Relaxed surfaces of Cs2NaMo3O9F3 (R3)

Miller indices refer to the conventional cell with roughly a = 7.4 Å, c = 19.4 Å. A slab's termination, or an adsorbate's site, needn't be the most stable one. Unless it was free, the lattice is the bulk crystal's, which may come from another functional.

A (20-25) slab (10 Cs, 15 F, 15 Mo, 5 Na and 45 O atoms), relaxed in r2SCAN+rVV10 with the first 35 atoms held:
90
Lattice="7.3925 0 0 -3.6963 16.2373 0 0 0 29.0382" pbc="T T F"
O 0.026 13.62 12.401
Cs 3.696 0.905 12.903
O 5.048 6.037 13.016
O 2.319 6.067 13.05
O -0.007 0.361 13.123
Na 0 10.348 13.164
F -1.735 11.745 13.214
O -1.679 8.665 13.335
O 1.686 8.672 13.343
F 1.695 11.79 13.266
Cs 0 3.559 13.42
F 3.736 3.801 13.413
O -2.341 14.331 13.61
O 2.309 14.295 13.568
O 0.032 6.737 14.211
Mo 5.695 7.182 14.22
Mo 3.433 15.43 14.368
Mo 1.961 7.482 14.563
O 3.722 7.605 14.814
Cs 3.696 11.127 15.316
O 1.351 0.022 15.429
O 6.015 0.052 15.463
O -0.007 10.584 15.536
Na 3.696 4.333 15.577
F 1.961 5.73 15.627
O 2.017 2.65 15.748
F 5.391 5.775 15.678
O 5.382 2.657 15.756
Cs 0 13.781 15.833
F 3.736 14.023 15.826
O -1.388 8.28 15.981
O 1.355 8.316 16.023
O 3.728 0.722 16.624
Mo 1.998 1.167 16.633
Mo -0.263 9.414 16.78
O -0.008 12.094 8.166
O 1.731 3.922 8.397
O 5.436 4.092 8.383
O 1.348 1.214 8.679
Cs -0.001 15.362 8.705
O -1.479 9.926 8.963
F 5.822 1.147 9.524
Mo 1.833 2.639 9.52
Mo -0.343 11.094 9.508
O 3.675 2.324 9.655
Mo 5.498 3.097 9.745
Cs 0.309 6.377 9.682
F 0.888 9.651 9.992
O -0.117 3.108 10.135
O 1.329 12.07 10.609
Na 0.086 0.108 10.683
O 3.688 6.44 10.732
O -1.327 11.996 10.713
O -2 14.677 10.914
O 2.032 14.719 10.932
O 2.249 4.159 11.094
Cs 3.703 9.701 11.126
O 5.005 4.061 11.166
F 1.608 1.63 11.301
O 3.728 12.761 11.808
Mo 1.994 13.208 11.783
Mo 3.408 5.218 11.911
Mo -1.737 13.487 12.142
Mo 5.663 1.479 17.003
O 0.049 1.597 17.216
Cs -0.07 4.862 17.555
O 1.554 10.457 17.631
O -1.286 10.261 17.934
Na 3.729 14.522 17.947
O 4.049 4.682 17.972
F 2.014 15.901 18
Cs 3.576 7.732 18.113
F -2.01 15.974 18.095
F 0.246 8.136 18.337
O 2.363 2.32 18.401
O 5.047 2.256 18.449
O -1.45 12.916 18.444
O 1.929 13.039 18.574
Mo 3.32 3.631 19.141
Mo 1.876 11.379 19.078
O 3.808 11.409 19.289
Mo -1.794 11.733 19.672
O 2.117 4.659 19.81
Cs 0.027 15.317 19.897
O 0.304 11.41 19.959
F 2.211 9.722 20.224
Na 0.17 8.972 20.377
F -1.746 9.913 20.518
F 4.262 3.27 20.727
O -1.875 12.688 21.07

A (20-25) slab (10 Cs, 15 F, 15 Mo, 5 Na and 45 O atoms), relaxed in r2SCAN+rVV10 with the first 34 atoms held:
90
Lattice="7.3925 0 0 -3.6963 16.2373 0 0 0 28.375" pbc="T T F"
O 3.722 9.413 12.082
Cs 3.696 12.935 12.583
O 1.351 1.83 12.696
O 6.015 1.86 12.73
Na 3.696 6.141 12.845
O -0.007 12.392 12.804
F 1.961 7.538 12.894
F 5.391 7.583 12.946
O 2.017 4.458 13.016
O 5.382 4.465 13.024
Cs 0 15.589 13.101
F 3.736 15.831 13.094
O -1.388 10.088 13.248
O 1.355 10.124 13.29
O 3.728 2.53 13.892
Mo 1.998 2.975 13.901
Mo -0.263 11.222 14.048
Mo 5.657 3.275 14.244
O 0.026 3.398 14.495
Cs 0 6.92 14.996
O -1.377 12.082 15.143
O 1.351 12.052 15.109
O 3.69 6.376 15.217
Na 0 0.125 15.258
F 5.658 1.523 15.307
F 1.695 1.568 15.359
O -2.01 14.687 15.437
O 2.017 14.68 15.429
Cs 3.696 9.574 15.514
F 0.04 9.816 15.507
O 2.309 4.073 15.661
O 5.052 4.109 15.703
O 3.728 12.752 16.305
Mo 1.998 13.197 16.314
O 3.715 7.636 7.854
F 1.351 13.797 7.948
O 2.249 0.112 8.192
O 5.249 0.222 8.328
Cs 3.67 10.935 8.525
O 2.352 5.499 8.937
O 3.736 14.89 8.851
F -1.726 13.27 9.156
Mo 2.005 15.079 9.19
Mo 3.409 6.82 9.321
Mo -1.66 15.21 9.416
Cs 3.356 2.726 9.95
F 4.634 5.449 10.044
O 0.025 14.96 9.989
O 2.351 7.822 10.35
O 5.01 7.919 10.293
F 2.044 13.363 10.337
O 0.049 2.115 10.415
Na 0.1 12.209 10.479
O 1.657 10.465 10.609
O -1.636 10.551 10.64
O -2.322 16.005 10.848
O 2.35 16.012 10.86
Cs 0.013 5.597 10.969
O 0.028 8.555 11.494
Mo -1.692 9.038 11.504
Mo -0.228 1.019 11.701
Mo 1.953 9.286 11.85
Mo 3.41 5.23 16.491
Mo -1.756 13.5 16.709
O 0.031 13.54 16.87
Cs 3.379 0.568 17.414
O 5.198 6.039 17.377
O 2.36 6.057 17.607
Na 0.031 10.371 17.621
O 0.414 0.497 17.732
O -1.537 8.624 17.71
F -1.761 11.67 17.689
F 1.747 11.694 17.723
O 1.898 8.665 17.869
Cs -0.456 3.251 18.015
F 3.812 3.841 17.973
O 2.285 14.287 18.032
O -2.299 14.272 18.145
Mo 5.551 7.21 18.659
Mo 3.106 15.763 18.828
O 5.555 0.682 19.25
O 0.004 7.288 19.289
Mo 1.807 7.748 19.331
O 4.003 7.626 19.41
Cs 3.644 12.138 19.824
F 5.664 5.584 19.924
Na 3.733 4.659 20.011
F 2.135 6.044 20.288
O 3.848 15.301 20.318
O 1.84 8.927 20.54

A (0001) slab (4 Cs, 6 F, 6 Mo, 2 Na and 18 O atoms), relaxed in r2SCAN+rVV10 with the first 9 atoms held:
36
Lattice="7.3925 0 0 -3.6963 6.4021 0 0 0 27.793" pbc="T T F"
O -0.007 2.325 12.929
O -1.679 5.245 12.929
O 1.686 5.234 12.929
Cs 3.696 2.134 13.483
Na 0 4.268 14.31
Cs 0 0 15.144
F 1.695 3.243 15.33
F -1.735 3.312 15.33
F 0.04 6.248 15.33
Na 0 0 8.67
F 0.034 2.044 9.175
F -1.943 5.351 9.175
F 1.91 5.409 9.175
Cs 3.696 2.134 9.364
O 1.363 3.438 10.923
O -1.401 3.503 10.923
O 0.038 5.864 10.923
O 1.338 0.788 11.106
O 6.041 0.765 11.106
O 3.709 4.849 11.106
Mo -0.24 2.172 11.237
Mo 1.935 5.108 11.237
Mo -1.695 5.524 11.237
O 5.054 1.318 17.055
O 2.311 1.366 17.055
O 3.724 3.718 17.055
O 0.02 2.693 17.295
O -1.375 5.038 17.295
O 1.354 5.073 17.295
Mo 3.47 0.023 17.412
Mo 5.638 2.994 17.412
Mo 1.981 3.386 17.412
O 3.679 0.177 19.093
O 2.01 3.127 19.093
O 5.4 3.097 19.093
Cs 0 0 19.262

A (01-12) slab (4 Cs, 6 F, 6 Mo, 2 Na and 18 O atoms), relaxed in r2SCAN+rVV10 with the first 12 atoms held:
36
Lattice="7.3925 0 0 0 7.461 0 0 0 26.9331" pbc="T T F"
O 3.728 2.044 11.515
Mo 1.998 2.144 11.95
Mo 5.657 1.883 12.324
O 0.026 1.67 12.504
O 2.017 3.361 13.174
O 5.382 3.355 13.183
O 2.309 0.701 13.441
O 5.052 0.67 13.487
Cs 0 5.84 13.492
F 3.736 5.905 13.725
Mo 3.433 0.2 14.736
Na 3.696 3.935 14.765
O 5.737 4.254 8.219
F 0.257 2.3 8.313
Mo 6.965 3.793 9.301
Na 0.125 0.193 9.482
O 0.388 5.305 9.599
O 1.335 2.984 10.564
O 6.039 3.234 10.707
F 5.758 0.505 10.8
Cs 3.605 5.556 10.792
F 1.675 0.323 10.993
O 3.714 1.687 15.583
O 5.212 6.841 15.651
Cs 0.091 2.135 15.876
O 2.392 6.769 15.855
F 5.507 4.201 16.417
F 2.233 4.197 16.523
O 0.056 5.634 17.231
Mo 5.576 6.156 17.226
Mo 1.852 5.759 17.814
O 4.006 5.651 17.926
O 5.887 0.11 18.156
O 1.883 7.363 18.417
Cs 3.783 2.422 18.49
O 1.799 4.765 19.192
